Relaxed crystal structures

YFe2AlC (Cmcm), relaxed in r2SCAN:
{"group": "Cmcm", "cell": {"a": 3.602, "b": 10.885, "c": 7.321}, "sites": [["Y", "4c", 0, 0.538, 0.25], ["Fe", "8f", 0, 0.8361, 0.0509], ["Al", "4c", 0, 0.2645, 0.25], ["C", "4a", 0, 0, 0]]}

YCr2SiC (Cmcm), relaxed in r2SCAN:
{"group": "Cmcm", "cell": {"a": 3.842, "b": 10.769, "c": 7.176}, "sites": [["Y", "4c", 0, 0.5398, 0.25], ["Cr", "8f", 0, 0.8313, 0.0642], ["Si", "4c", 0, 0.2631, 0.25], ["C", "4a", 0, 0, 0]]}

LaFe2CAs (Cmcm), relaxed in r2SCAN:
{"group": "Cmcm", "cell": {"a": 3.99, "b": 11.181, "c": 7.074}, "sites": [["La", "4c", 0, 0.5493, 0.25], ["Fe", "8f", 0, 0.8403, 0.065], ["As", "4c", 0, 0.2694, 0.25], ["C", "4a", 0, 0, 0]]}

ThFe2GeC (Cmcm), relaxed in PBEsol:
{"group": "Cmcm", "cell": {"a": 3.906, "b": 10.673, "c": 6.788}, "sites": [["Th", "4c", 0, 0.5584, 0.25], ["Fe", "8f", 0, 0.8389, 0.0609], ["Ge", "4c", 0, 0.2752, 0.25], ["C", "4a", 0, 0, 0]]}
